Relaxed structures from a DFT study of these cases:
- an O vacancy with 2 N in place of 2 O beside it near the interface of amorphous SiO2 on amorphous InGaZnO4 (model 2)
- an O vacancy near the interface of amorphous SiO2 on amorphous InGaZnO4 (model 2)

They can include metastable forms and reference structures, such as a clean host or a free molecule. Learned potentials proposed many of the starting structures, and made any amorphous part.

A periodic cell (Ga20In20N2O147Si35Zn20, charge +2), relaxed in r2SCAN:
244
Lattice="11 0 0 0 11 0 0 0 26.7144" pbc="T T T"
O 4.611 3.143 0.073
O 3.634 9.045 0.089
Zn 8.807 1.295 0.184
In 10.776 9.111 0.24
O 6.788 1.353 0.304
O 1.303 7.011 0.252
O 7.124 3.854 0.625
Zn 10.786 3.421 0.698
O 6.618 6.831 0.683
O 6.598 9.459 0.747
Ga 2.609 10.392 0.859
O 9.46 10.611 0.939
Zn 5.714 0.13 1.331
Zn 2.987 7.653 1.257
O 3.84 0.5 1.537
Zn 2.833 2.166 1.663
O 9.435 2.417 1.738
Zn 0.138 6.149 1.724
O 3.91 6.101 1.671
O 1.291 9.381 1.717
O 9.129 5.463 1.923
O 0.968 4.363 2.035
O 9.835 8.023 1.983
In 8.158 9.537 2.238
Zn 10.294 0.731 2.412
In 5.704 6.586 2.546
O 1.138 1.366 2.589
In 8.137 3.64 2.853
O 3.473 8.844 3.028
O 3.42 3.221 3.096
In 2.859 5.217 3.216
Ga 8.907 6.831 3.163
O 7.326 7.86 3.288
O 6.283 10.524 3.261
Ga 1.627 8.656 3.391
O 6.764 5.111 3.523
O 1.277 6.844 3.483
O 6.743 2.227 3.585
O 8.986 10.876 3.653
In 0.601 3.139 3.771
Ga 4.603 10.024 3.892
Zn 4.907 2.507 4.054
Zn 1.948 0.621 4.248
O 9.729 3.733 4.317
O 4.46 6.316 4.39
Ga 7.39 0.772 4.496
O 3.856 0.597 4.555
O 1.107 9.802 4.717
O 9.618 6.704 4.847
O 1.85 4.509 5.046
Zn 6.877 8.543 5.129
Ga 6.005 5.253 5.237
O 0.72 1.676 5.319
O 4.959 9.002 5.433
Zn 9.819 10.689 5.519
O 4.841 3.798 5.639
In 0.565 6.204 5.585
O 8.739 1.285 5.784
Ga 3.932 7.492 5.803
O 6.886 6.792 6.002
O 8.371 9.367 6
O 6.316 0.584 6.088
O 7.671 4.445 6.122
In 9.445 3.16 6.333
Ga 3.116 3.92 6.34
Ga 8.656 6.107 6.368
Ga 1.264 9.566 6.566
In 4.404 0.482 6.689
N 2.207 7.114 6.72
O 2.924 2.123 6.877
O 10.304 5.154 6.97
O 4.591 6.269 7.063
Ga 1.074 1.542 7.178
N 0.911 7.866 7.184
O 2.889 10.124 7.219
O 0.067 10.848 7.187
Zn 7.713 0.735 7.432
Zn 6.641 3.731 7.553
Ga 8.083 8.882 7.73
O 10.854 2.705 7.877
O 2.4 4.556 8.014
Zn 6.188 6.732 8.013
O 8.787 7.165 7.955
O 8.068 2.529 8.116
Ga 3.184 6.264 8.301
Zn 0.431 4.424 8.532
O 5.179 3.489 8.629
O 6.44 8.547 8.582
O 8.456 10.425 8.654
Zn 3.482 2.555 8.817
O 4.595 0.684 8.859
O 7.106 5.304 9.006
O 1.73 1.284 9.088
Ga 0.744 7.918 9.147
Zn 10.279 10.699 9.125
In 2.903 10.464 9.27
Ga 8.803 6.102 9.582
O 2.536 7.58 9.571
Ga 8.639 2.781 9.804
O 4.425 6.042 9.772
O 0.854 9.715 9.894
Ga 5.583 4.625 10.003
O 10.493 6.991 10.058
O 9.835 1.374 10.248
O 9.471 4.395 10.172
Ga 0.612 1.973 10.391
O 1.029 3.789 10.621
In 6.965 8.765 10.563
O 3.842 2.89 10.72
In 5.162 1.253 10.956
O 7.355 2.154 11.038
O 7.966 6.909 11.081
Ga 3.661 7.115 11.13
O 8.933 9.468 11.215
O 3.537 10.716 11.268
O 6.307 10.535 11.468
Ga 2.66 3.943 11.576
In 8.326 0.364 11.734
O 5.908 4.599 11.79
O 5.377 7.833 11.794
Zn 10.583 4.594 11.868
O 0.861 1.141 11.987
In 1.567 10.166 11.958
O 2.932 5.713 12.15
In 9.689 7.785 12.154
O 2.788 8.367 12.347
Zn 6.887 3.176 12.748
O 10.868 6.239 12.749
In 6.741 6.192 12.752
In 4.607 9.563 12.782
O 5.508 1.885 13.077
Zn 1.462 7.121 13.194
O 2.473 3.436 13.314
O 0.257 9.037 13.31
O 10.368 3.389 13.504
O 8.495 0.451 13.731
O 7.981 4.456 13.684
O 8.182 7.309 13.74
In 1.004 1.977 13.895
O 1.994 10.84 13.985
In 3.339 5.062 14.222
O 5.147 6.206 14.282
O 5.266 10.581 14.356
Si 5.255 1.171 14.534
Si 9.26 3.938 14.591
Si 0.815 9.933 14.61
O 2.071 6.54 15.041
Si 9.093 10.776 15.043
O 10.721 0.054 15.065
O 3.825 1.673 15.118
O 9.005 9.177 15.182
Si 8.071 7.885 15.256
O 8.743 2.727 15.524
O 6.489 8.162 15.501
O 3.912 8.273 15.467
O 6.319 1.75 15.621
Si 5.177 7.257 15.557
O 1.447 2.698 15.729
O 9.866 4.995 15.69
O 1.303 8.952 15.783
Si 2.431 7.817 16.007
Si 2.969 2.548 16.141
O 3.756 4.078 16.149
O 8.411 0.323 16.388
Si 7.747 1.786 16.372
O 8.506 6.977 16.498
O 5.005 6.31 16.855
Si 9.345 5.715 17.06
Si 4.596 4.84 17.381
O 3.044 1.997 17.636
O 2.548 7.55 17.578
O 5.904 4.032 17.752
O 7.676 2.243 17.917
O 8.389 4.777 17.958
O 10.47 6.264 18.093
O 0.654 0.828 18.426
Si 7.311 3.705 18.482
O 3.625 4.886 18.644
Si 1.935 1.811 18.787
Si 2.551 7.947 19.15
O 1.336 3.231 19.256
O 9.814 9.815 19.302
O 2.938 9.493 19.396
Si 10.802 0.087 19.603
Si 10.802 6.59 19.659
O 1.1 7.545 19.71
O 2.84 1.119 19.942
O 3.629 7.091 19.986
O 7.186 3.708 20.088
Si 3.76 5.497 20.147
O 9.876 1.162 20.414
O 9.672 7.46 20.446
O 0.052 5.188 20.455
Si 2.533 10.631 20.484
Si 1.197 4.051 20.641
Si 9.274 9.015 20.649
O 0.937 10.541 20.641
O 5.191 5.234 20.784
O 2.585 4.811 21.01
O 7.694 9.051 21.058
Si 6.433 4.396 21.352
O 0.939 2.937 21.793
Si 9.376 0.613 21.863
O 9.819 10.001 21.891
O 3.229 10.482 21.907
O 7.761 0.533 22.039
O 7.417 5.422 22.099
Si 7.261 9.993 22.331
O 5.849 3.276 22.363
O 5.673 9.855 22.435
O 10.019 1.573 22.992
Si 4.376 10.604 23.005
Si 0.449 2.319 23.187
O 4.794 1.1 23.421
Si 8.224 5.812 23.436
O 8.826 7.33 23.398
O 9.578 4.902 23.456
Si 5.25 2.619 23.69
O 7.883 9.662 23.814
O 1.347 1.237 24.031
O 3.886 3.354 24.254
O 0.529 3.525 24.266
O 3.8 9.842 24.314
Si 8.883 8.555 24.449
O 0.767 6.089 24.525
Si 10.707 4.862 24.581
O 7.383 5.562 24.769
O 6.346 2.743 24.89
O 3.052 7.321 24.96
O 10.329 9.002 24.978
O 5.558 8.165 25.316
Si 4.002 8.591 25.277
Si 1.097 1.286 25.643
Si 1.943 6.328 25.595
Si 3.363 3.488 25.767
O 8.174 8.05 25.872
O 2.648 4.911 25.999
O 10.125 4.814 26.118
O 10.67 1.829 26.173
O 2.274 2.331 26.303
O 1.39 10.829 26.284
Si 6.22 2.806 26.513
Si 6.669 8.175 26.481
In 8.152 5.516 26.652

A periodic cell (Ga20In20N2O147Si35Zn20, charge +1, net moment 1 μB), relaxed in r2SCAN:
244
Lattice="11 0 0 0 11 0 0 0 26.7144" pbc="T T T"
In 8.398 5.667 0.011
O 3.563 9.018 0.063
O 7.021 1.347 0.216
Zn 9.082 1.067 0.255
O 7.257 3.843 0.521
Zn 10.793 3.44 0.556
O 6.66 6.783 0.622
O 6.813 9.363 0.865
Zn 5.936 0.048 1.029
O 9.769 10.445 1.021
Zn 2.73 7.527 1.053
Ga 2.575 10.451 1.064
O 9.756 7.726 1.199
O 3.805 6.159 1.685
O 1.512 9.014 1.735
Zn 2.448 2.383 1.756
O 4.248 10.92 1.822
O 9.656 2.314 1.855
O 1.097 3.949 1.974
O 9.079 5.227 1.979
O 1.667 0.696 2.202
In 8.488 9.094 2.243
Zn 10.68 6.508 2.31
In 5.656 6.501 2.448
Zn 10.579 0.503 2.529
In 7.908 3.296 2.541
O 3.624 3.231 2.954
In 2.752 5.098 3.159
O 7.313 7.549 3.309
O 6.656 1.898 3.436
O 1.325 6.728 3.397
O 6.716 4.932 3.535
Ga 1.639 8.556 3.506
Ga 4.581 10.217 3.518
In 0.017 3.26 3.628
Ga 8.37 5.902 3.639
O 8.975 10.611 3.606
O 3.504 8.681 3.799
O 6.379 10.123 3.758
Zn 4.86 2.317 4.087
O 9.772 6.908 4.17
O 0.163 1.343 4.317
O 9.199 3.996 4.292
O 4.486 6.148 4.341
Zn 1.954 0.709 4.443
Ga 7.409 0.549 4.499
O 3.891 0.534 4.598
O 0.976 9.654 4.788
O 1.496 4.431 4.947
Zn 6.962 8.55 5.043
Ga 5.794 5.072 5.285
Ga 3.982 7.654 5.341
Zn 9.998 10.716 5.329
In 0.111 6.145 5.494
O 8.72 1.222 5.694
O 4.574 3.604 5.658
O 5.145 8.952 5.983
Ga 2.735 3.564 6.109
O 6.702 6.695 6.095
O 8.274 9.493 6.119
O 6.244 0.969 6.294
O 2.322 1.766 6.312
In 9.09 3.173 6.317
O 7.12 4.21 6.33
Ga 1.156 9.276 6.64
In 4.473 10.943 6.622
O 9.669 5.179 6.819
O 3.962 6.65 6.915
N 1.014 7.403 6.861
O 0.06 10.767 7.05
Zn 6.141 2.763 7.236
Ga 7.909 5.8 7.223
O 2.769 9.89 7.29
Zn 7.927 0.58 7.426
Ga 0.855 1.412 7.424
O 10.877 2.949 7.489
Zn 5.467 7.584 7.584
Ga 8.156 8.876 7.815
O 2.614 4.187 7.857
O 8.057 2.445 8.135
N 1.105 6.63 8.169
O 8.884 7.246 8.158
Zn 0.077 4.772 8.278
Ga 2.933 6.012 8.284
O 4.418 0.705 8.65
O 6.448 8.68 8.659
Zn 3.353 2.649 8.846
O 5.377 3.231 8.943
O 8.43 10.374 8.851
O 7.213 5.499 8.976
O 1.714 1.364 9.12
In 2.855 10.368 9.307
Ga 0.874 7.884 9.621
O 4.209 5.983 9.675
Ga 8.707 2.856 9.785
Ga 5.694 4.838 9.816
Ga 8.825 6.326 9.819
O 2.752 8.154 9.792
O 0.676 9.77 10.046
Zn 9.896 10.642 10.039
O 9.566 4.561 10.076
O 10.008 1.608 10.179
In 5.339 1.5 10.428
Ga 0.734 2.09 10.541
O 10.419 7.272 10.497
In 6.962 9.039 10.613
O 3.689 2.735 10.807
O 1.099 3.885 10.863
O 7.412 2.298 11.058
O 7.937 7.187 11.213
Ga 3.721 7.266 11.157
O 3.441 10.797 11.246
O 6.106 10.793 11.39
O 8.782 9.84 11.592
Ga 2.791 4.022 11.666
O 5.91 4.865 11.661
O 5.365 8.039 11.816
Zn 10.655 4.827 11.871
In 1.555 10.214 11.994
O 0.892 1.204 12.145
O 3.063 5.802 12.192
In 7.742 0.588 12.42
In 9.662 8.023 12.412
O 2.774 8.37 12.489
Zn 6.9 3.503 12.614
In 6.701 6.469 12.784
In 4.39 9.797 12.86
O 10.813 6.36 12.981
Zn 1.475 7.155 13.292
O 2.611 3.544 13.431
O 6.23 1.928 13.461
O 8.031 4.83 13.527
O 0.314 9.145 13.458
O 10.313 3.591 13.563
O 9.085 0.846 13.864
In 0.92 2.261 13.896
O 8.126 7.649 13.887
O 2.421 10.604 13.988
In 3.48 5.193 14.273
O 5.612 10.582 14.271
O 5.272 6.365 14.403
Si 9.158 4.207 14.552
Si 1.133 9.944 14.679
Si 5.619 1.125 14.752
O 4.147 1.688 15.147
O 2.179 6.572 15.142
O 0.157 0.145 15.163
Si 9.518 0.082 15.19
O 8.923 9.601 15.31
O 8.323 3.111 15.408
Si 8.15 8.206 15.412
O 1.62 2.607 15.728
O 9.816 5.134 15.726
Si 5.294 7.331 15.748
O 4.016 8.325 15.696
O 6.596 8.238 15.873
O 1.426 8.963 15.916
O 6.556 1.327 16.065
Si 3.155 2.511 16.104
Si 2.528 7.812 16.147
O 3.872 4.076 16.162
O 9.119 0.854 16.535
Si 7.972 1.979 16.499
O 8.906 7.365 16.545
O 5.095 6.282 16.963
Si 9.396 5.928 17.078
Si 4.642 4.811 17.445
O 3.163 1.965 17.611
O 2.575 7.472 17.705
O 5.915 3.961 17.867
O 8.206 5.197 17.9
O 8.01 2.552 18
O 10.589 6.176 18.141
O 0.74 0.774 18.358
Si 7.401 3.941 18.515
Si 2.013 1.766 18.726
O 3.626 4.868 18.671
O 1.388 3.174 19.216
O 9.887 9.741 19.204
Si 2.577 7.891 19.268
Si 10.843 0.044 19.513
O 2.986 9.433 19.483
Si 10.853 6.515 19.713
O 1.125 7.498 19.835
O 2.899 1.075 19.896
O 7.379 3.927 20.12
O 3.64 7.026 20.108
Si 3.768 5.427 20.194
O 9.881 1.102 20.3
O 9.665 7.388 20.4
O 0.092 5.099 20.486
Si 9.283 8.957 20.539
Si 2.544 10.623 20.497
Si 1.229 3.943 20.631
O 0.947 10.538 20.601
O 5.209 5.17 20.796
O 7.685 9.018 20.875
O 2.611 4.695 21.039
Si 6.499 4.432 21.38
Si 9.368 0.544 21.744
O 0.967 2.788 21.739
O 9.802 9.934 21.784
O 7.747 0.489 21.859
O 3.167 10.544 21.955
Si 7.213 9.956 22.14
O 7.343 5.491 22.222
O 5.618 9.818 22.213
O 5.966 3.194 22.271
O 10.024 1.451 22.906
Si 4.407 10.571 22.956
Si 0.458 2.176 23.136
O 8.894 7.337 23.342
O 4.941 1.03 23.375
O 9.628 4.898 23.355
Si 8.294 5.83 23.473
Si 5.373 2.555 23.608
O 7.79 9.631 23.632
O 1.368 1.119 23.994
O 4.01 3.285 24.169
O 0.492 3.388 24.193
O 0.955 5.917 24.227
Si 8.861 8.624 24.318
O 3.875 9.836 24.285
Si 10.791 4.802 24.445
O 6.508 2.699 24.771
O 3.233 7.263 24.781
O 10.274 9.206 24.776
O 7.565 5.566 24.863
Si 2.069 6.271 25.341
Si 4.023 8.596 25.283
O 5.602 8.271 25.368
Si 1.21 1.182 25.618
Si 3.486 3.421 25.69
O 8.175 8.117 25.733
O 2.768 4.861 25.874
O 10.256 4.817 25.999
O 10.796 1.751 26.177
O 2.402 2.252 26.217
O 1.519 10.721 26.253
Si 6.384 2.784 26.383
O 1.303 7.053 26.545
Si 6.746 8.162 26.476
O 4.774 3.068 26.664
In 10.969 8.965 26.685

A periodic cell (Ga20In20N2O147Si35Zn20), relaxed in r2SCAN:
244
Lattice="11 0 0 0 11 0 0 0 26.7144" pbc="T T T"
O 1.29 6.97 0.044
O 6.934 1.298 0.101
Zn 8.941 1.05 0.192
In 0.112 9.048 0.246
O 3.681 9.05 0.197
Zn 10.638 3.312 0.47
O 7.198 3.806 0.525
O 6.681 6.817 0.739
Zn 5.845 0.001 0.912
O 6.877 9.41 0.871
O 9.716 10.5 0.97
Ga 2.603 10.485 1.108
Zn 0.096 6.075 1.475
Zn 2.869 7.62 1.518
Zn 2.329 2.538 1.592
O 4.027 6.083 1.621
O 9.435 2.345 1.685
O 4.227 0.137 1.794
O 0.928 4.01 1.775
O 9.185 5.456 1.847
O 1.61 9.107 1.844
O 1.548 0.842 2.008
O 10.244 8.046 2.006
In 8.527 9.311 2.345
Zn 10.515 0.766 2.452
In 7.939 3.504 2.622
In 5.675 6.843 2.625
O 1.434 6.549 2.811
O 3.329 3.163 3.069
In 2.966 5.186 3.174
O 4.163 8.424 3.249
O 6.615 2.116 3.435
O 7.549 7.736 3.4
Ga 4.638 10.171 3.397
O 6.917 5.21 3.544
Ga 0.633 8.165 3.502
O 8.937 10.961 3.527
Ga 8.744 6.193 3.585
In 0.243 3.66 3.721
O 6.435 10.275 3.702
Zn 1.91 0.707 3.986
Zn 4.777 2.313 3.995
O 9.319 4.187 4.229
O 0.267 1.709 4.258
O 0.642 10.043 4.287
O 3.79 0.454 4.442
Ga 7.362 0.735 4.448
O 4.487 6.134 4.404
O 10.155 6.99 4.498
Zn 10.116 0.129 5.128
O 1.647 4.613 5.067
Zn 6.824 8.69 5.054
Ga 5.906 5.159 5.222
Ga 3.629 7.685 5.213
N 1.71 7.878 5.255
O 8.693 1.383 5.647
O 4.691 3.623 5.572
O 4.928 8.986 5.819
Ga 1.3 9.56 6.028
Ga 2.883 3.598 6.095
In 0.423 6.328 6.072
O 6.71 6.787 6.112
O 6.184 1.036 6.194
O 8.055 9.672 6.184
In 9.155 3.275 6.293
O 7.179 4.273 6.302
O 2.543 1.794 6.4
In 4.375 0.051 6.493
O 0.134 10.828 6.836
O 9.688 5.204 6.934
O 3.867 6.681 6.894
Zn 6.167 2.812 7.141
Ga 7.926 5.862 7.197
O 2.702 9.971 7.163
Zn 7.913 0.549 7.31
Ga 0.968 1.413 7.337
Zn 5.335 7.693 7.41
O 10.938 2.913 7.468
Ga 8.028 8.89 7.804
O 2.79 4.122 7.859
O 8.081 2.413 8.08
N 1.044 6.309 8.203
O 8.881 7.321 8.151
Ga 2.924 5.961 8.266
Zn 0.073 4.595 8.489
O 4.419 0.632 8.607
O 6.34 8.625 8.638
Zn 3.382 2.526 8.77
O 5.456 3.18 8.912
O 8.321 10.375 8.872
O 7.247 5.483 8.953
O 1.704 1.265 9.09
In 2.82 10.266 9.193
Ga 0.822 7.739 9.446
Ga 8.695 2.768 9.742
O 4.208 5.909 9.682
O 2.705 8.049 9.68
Ga 5.717 4.806 9.765
Ga 8.828 6.287 9.778
O 0.621 9.65 9.946
Zn 9.863 10.553 9.965
O 9.542 4.477 10.094
O 9.989 1.522 10.164
In 5.394 1.453 10.319
Ga 0.726 1.97 10.504
O 10.409 7.19 10.464
In 6.923 8.987 10.567
O 3.713 2.64 10.748
O 1.082 3.765 10.847
O 7.416 2.217 11.037
Ga 3.695 7.189 11.079
O 3.383 10.657 11.147
O 7.92 7.141 11.178
O 6.063 10.743 11.359
Ga 2.801 3.923 11.595
O 5.935 4.793 11.625
O 8.75 9.768 11.564
O 5.336 7.975 11.781
Zn 10.632 4.726 11.853
In 1.512 10.076 11.879
O 0.88 1.082 12.107
O 3.04 5.706 12.151
In 7.725 0.505 12.381
In 9.652 7.945 12.355
O 2.737 8.264 12.41
Zn 6.914 3.432 12.585
In 6.7 6.404 12.734
In 4.356 9.742 12.779
O 10.787 6.268 12.955
Zn 1.478 7.013 13.194
O 2.643 3.429 13.372
O 0.284 9.075 13.379
O 6.239 1.867 13.453
O 8.052 4.751 13.515
O 10.335 3.498 13.571
O 9.048 0.757 13.848
In 0.952 2.155 13.844
O 8.128 7.572 13.854
O 2.42 10.505 13.9
In 3.49 5.089 14.21
O 5.59 10.505 14.209
O 5.278 6.269 14.358
Si 9.175 4.127 14.544
Si 1.127 9.855 14.586
Si 5.628 1.036 14.72
O 0.165 0.06 15.098
O 2.187 6.465 15.087
O 4.165 1.596 15.158
Si 9.525 10.997 15.156
O 8.939 9.512 15.304
O 8.329 3.04 15.408
Si 8.145 8.126 15.376
O 4.011 8.238 15.624
O 1.636 2.509 15.689
O 9.831 5.054 15.729
Si 5.292 7.252 15.689
O 6.584 8.172 15.819
O 1.413 8.863 15.819
O 6.584 1.206 16.03
Si 3.162 2.427 16.093
O 3.867 3.999 16.136
Si 2.522 7.724 16.067
O 9.153 0.777 16.507
Si 7.986 1.883 16.471
O 8.866 7.273 16.524
O 5.107 6.21 16.916
Si 9.386 5.854 17.071
Si 4.652 4.742 17.403
O 3.165 1.903 17.611
O 2.572 7.429 17.639
O 5.917 3.879 17.825
O 8.212 5.095 17.889
O 7.996 2.444 17.981
O 10.548 6.154 18.16
O 0.772 0.725 18.437
Si 7.397 3.84 18.487
O 3.655 4.826 18.645
Si 2.057 1.715 18.767
O 1.448 3.132 19.246
Si 2.592 7.87 19.194
O 9.931 9.704 19.332
O 2.992 9.415 19.411
Si 10.901 0.002 19.615
Si 10.876 6.495 19.718
O 1.148 7.483 19.781
O 2.963 1.031 19.931
O 3.667 7.019 20.031
O 7.366 3.83 20.093
Si 3.818 5.425 20.15
O 9.942 1.068 20.396
O 0.154 5.082 20.481
O 9.735 7.357 20.497
Si 2.628 10.562 20.51
Si 1.295 3.936 20.642
O 5.275 5.212 20.735
Si 9.364 8.925 20.687
O 1.032 10.504 20.681
O 2.68 4.697 21.025
O 7.783 8.966 21.093
Si 6.529 4.425 21.344
O 1.025 2.812 21.772
Si 9.447 0.532 21.856
O 9.909 9.928 21.906
O 3.335 10.383 21.92
O 7.833 0.447 22.026
O 7.444 5.474 22.132
O 5.934 3.236 22.259
Si 7.347 9.911 22.372
O 5.761 9.754 22.477
O 10.079 1.5 22.974
Si 4.47 10.527 23.039
Si 0.517 2.225 23.18
O 4.913 1.048 23.335
O 9.672 4.904 23.366
Si 8.316 5.809 23.444
O 8.929 7.32 23.428
Si 5.337 2.577 23.59
O 7.984 9.63 23.855
O 1.434 1.144 23.985
O 3.969 3.297 24.147
O 0.556 3.449 24.226
O 0.963 5.99 24.352
O 3.906 9.85 24.384
Si 10.819 4.851 24.482
Si 8.999 8.531 24.504
O 6.463 2.741 24.75
O 7.482 5.513 24.766
O 3.21 7.319 24.944
O 10.431 8.996 25.006
O 5.668 8.275 25.42
Si 4.071 8.618 25.417
Si 2.075 6.304 25.5
Si 1.22 1.146 25.611
Si 3.459 3.43 25.675
O 2.773 4.865 25.911
O 8.274 7.969 25.897
O 10.199 4.846 26.008
O 10.762 1.67 26.088
O 2.363 2.279 26.196
O 1.597 10.707 26.23
Si 6.329 2.761 26.368
Si 6.791 8.155 26.558
O 4.728 3.044 26.65
In 8.213 5.562 26.66

A periodic cell (Ga20In20N2O147Si35Zn20, charge +3, net moment 1 μB), relaxed in r2SCAN:
244
Lattice="11 0 0 0 11 0 0 0 26.7144" pbc="T T T"
O 4.656 3.088 0.071
O 1.201 6.9 0.126
O 3.703 8.935 0.1
Zn 8.865 1.264 0.165
O 6.856 1.333 0.293
In 10.801 9.03 0.252
Zn 10.864 3.373 0.642
O 7.176 3.837 0.602
O 6.664 6.782 0.624
O 6.658 9.427 0.686
Ga 2.693 10.312 0.812
O 9.548 10.593 0.935
Zn 2.763 7.551 1.144
Zn 5.77 0.106 1.281
O 3.884 0.352 1.642
Zn 2.892 2.063 1.696
O 9.515 2.403 1.729
Zn 0.164 6.027 1.684
O 3.882 6.199 1.681
O 1.549 9.136 1.746
O 9.219 5.477 1.847
O 1.054 4.27 1.999
O 9.861 8.069 2.007
In 8.189 9.559 2.207
Zn 10.333 0.714 2.416
In 5.76 6.562 2.448
O 1.199 1.269 2.624
In 8.244 3.644 2.825
O 3.531 3.196 3.039
Ga 8.884 6.81 3.112
In 2.923 5.163 3.183
O 7.33 7.895 3.232
O 6.298 10.61 3.188
O 1.241 6.761 3.419
O 6.981 5.211 3.454
Ga 1.54 8.588 3.525
O 6.798 2.319 3.595
O 8.969 10.91 3.631
In 0.667 3.078 3.753
O 3.376 8.746 3.912
Ga 4.7 10.157 3.987
Zn 4.949 2.502 4.125
Zn 1.949 0.573 4.339
O 9.851 3.823 4.313
O 4.643 6.276 4.292
Ga 7.437 0.854 4.489
O 3.859 0.669 4.613
O 0.861 9.809 4.742
O 9.531 6.772 4.829
O 1.933 4.494 5.003
Ga 6.146 5.217 5.141
Zn 7.114 8.52 5.096
O 0.747 1.697 5.36
In 0.449 6.019 5.396
Ga 4.218 7.724 5.399
O 5.315 9.207 5.483
Zn 9.864 10.706 5.482
O 4.871 3.886 5.62
O 8.805 1.32 5.766
O 6.828 6.791 6.041
O 6.32 0.794 6.07
O 7.679 4.444 6.083
O 8.457 9.413 6.074
In 9.494 3.188 6.361
Ga 3.166 3.93 6.379
Ga 8.622 6.147 6.419
Ga 1.169 9.651 6.597
In 4.439 0.459 6.752
O 2.946 2.133 6.904
O 10.209 5.17 6.891
O 4.27 6.831 6.978
N 1.527 7.087 6.954
O 2.868 10.073 7.162
Ga 1.083 1.628 7.252
O 0.048 10.963 7.257
Zn 7.75 0.755 7.406
N 0.724 8.071 7.435
Zn 6.647 3.746 7.537
Ga 8.068 8.904 7.786
O 10.944 2.877 7.95
O 2.432 4.636 7.951
Zn 5.972 6.804 7.98
O 8.776 7.197 8.025
O 8.096 2.564 8.09
Ga 2.99 6.424 8.228
O 5.117 3.501 8.521
Zn 0.415 4.711 8.574
O 6.411 8.578 8.598
O 8.411 10.464 8.701
Zn 3.464 2.49 8.836
O 4.539 0.607 8.879
O 6.984 5.387 8.946
O 1.717 1.211 9.124
Zn 10.253 10.728 9.143
In 2.862 10.303 9.272
Ga 0.662 7.897 9.36
Ga 8.74 6.033 9.602
O 4.324 6.092 9.646
O 10.78 6.331 9.646
O 2.569 7.833 9.569
Ga 8.57 2.748 9.818
Ga 5.451 4.631 9.926
O 0.693 9.67 10.044
O 9.8 1.382 10.252
Ga 0.577 2.007 10.37
O 9.216 4.355 10.356
In 6.958 8.721 10.574
O 3.857 2.949 10.688
O 0.992 3.795 10.661
In 5.101 1.213 10.959
O 7.243 2.083 10.979
O 8.06 6.925 11.127
Ga 3.657 7.143 11.1
O 8.9 9.447 11.281
O 3.496 10.708 11.264
O 6.264 10.482 11.485
Ga 2.631 3.96 11.562
In 8.271 0.357 11.703
O 5.865 4.604 11.7
Zn 10.533 4.686 11.823
O 5.375 7.79 11.785
O 0.828 1.182 11.986
In 1.544 10.219 12.019
O 2.924 5.739 12.111
O 2.793 8.396 12.36
O 10.872 6.418 12.531
In 9.541 7.938 12.528
Zn 6.815 3.154 12.67
In 6.704 6.136 12.731
In 4.606 9.555 12.781
O 5.44 1.868 13.042
Zn 1.462 7.168 13.183
O 2.471 3.463 13.306
O 0.254 9.066 13.397
O 10.347 3.513 13.496
O 8.586 0.579 13.669
O 7.88 4.4 13.666
In 0.941 2.06 13.861
O 8.094 7.159 13.883
O 1.947 10.9 14.03
In 3.306 5.088 14.222
O 5.122 6.212 14.294
O 5.265 10.582 14.358
Si 5.218 1.178 14.517
Si 9.188 3.957 14.572
Si 0.807 9.977 14.693
O 8.855 9.216 14.935
O 2.016 6.562 15.027
Si 9.054 10.822 14.99
O 3.792 1.672 15.104
O 10.67 0.031 15.168
Si 8.01 7.908 15.332
O 8.768 2.711 15.507
O 3.884 8.247 15.515
O 6.299 1.812 15.559
Si 5.138 7.223 15.602
O 6.444 8.142 15.622
O 1.391 2.688 15.715
O 9.717 5.069 15.656
O 1.308 8.983 15.849
Si 2.396 7.805 16.039
Si 2.914 2.528 16.123
O 3.679 4.067 16.146
O 8.304 0.299 16.323
Si 7.719 1.8 16.33
O 8.63 7.167 16.601
O 4.974 6.248 16.877
Si 9.284 5.755 17.072
Si 4.523 4.786 17.395
O 2.998 1.948 17.606
O 2.504 7.478 17.599
O 5.795 3.927 17.776
O 7.685 2.264 17.872
O 8.207 4.866 17.879
O 10.449 6.119 18.136
O 0.644 0.744 18.436
Si 7.248 3.702 18.448
O 3.555 4.844 18.659
Si 1.922 1.736 18.78
Si 2.516 7.868 19.176
O 1.32 3.15 19.265
O 9.836 9.715 19.315
O 2.904 9.414 19.418
Si 10.802 0.005 19.62
Si 10.785 6.479 19.692
O 1.069 7.45 19.736
O 2.854 1.044 19.915
O 3.596 7.023 20.023
O 7.188 3.684 20.058
Si 3.729 5.428 20.169
O 9.852 1.066 20.424
O 0.042 5.086 20.505
O 9.644 7.354 20.457
Si 2.534 10.573 20.494
Si 1.194 3.951 20.659
Si 9.27 8.916 20.65
O 0.939 10.507 20.681
O 5.17 5.164 20.785
O 2.575 4.717 21.042
O 7.688 8.967 21.056
Si 6.436 4.349 21.331
O 0.96 2.804 21.789
Si 9.378 0.505 21.875
O 9.818 9.893 21.9
O 3.247 10.442 21.914
O 7.765 0.44 22.069
O 7.423 5.389 22.063
Si 7.265 9.897 22.338
O 5.883 3.217 22.352
O 5.678 9.761 22.466
O 10.05 1.436 23.014
Si 4.391 10.54 23.015
Si 0.479 2.182 23.181
O 4.838 1.028 23.438
O 9.583 4.779 23.404
Si 8.261 5.741 23.387
O 8.927 7.236 23.389
Si 5.288 2.555 23.676
O 7.901 9.547 23.814
O 1.387 1.116 24.048
O 3.918 3.279 24.251
O 0.549 3.4 24.25
O 3.805 9.779 24.333
O 0.817 5.96 24.394
Si 8.952 8.476 24.423
Si 10.732 4.751 24.506
O 7.41 5.509 24.72
O 6.385 2.704 24.877
O 3.077 7.24 24.962
O 10.381 8.955 24.976
O 5.605 8.105 25.273
Si 4.043 8.507 25.264
Si 1.943 6.22 25.504
Si 1.139 1.194 25.652
Si 3.398 3.405 25.763
O 8.242 7.966 25.853
O 2.649 4.82 25.985
O 10.174 4.74 26.056
O 10.722 1.76 26.177
O 2.339 2.215 26.314
O 1.393 10.737 26.344
Si 6.726 8.134 26.429
Si 6.273 2.782 26.495
In 8.213 5.477 26.578
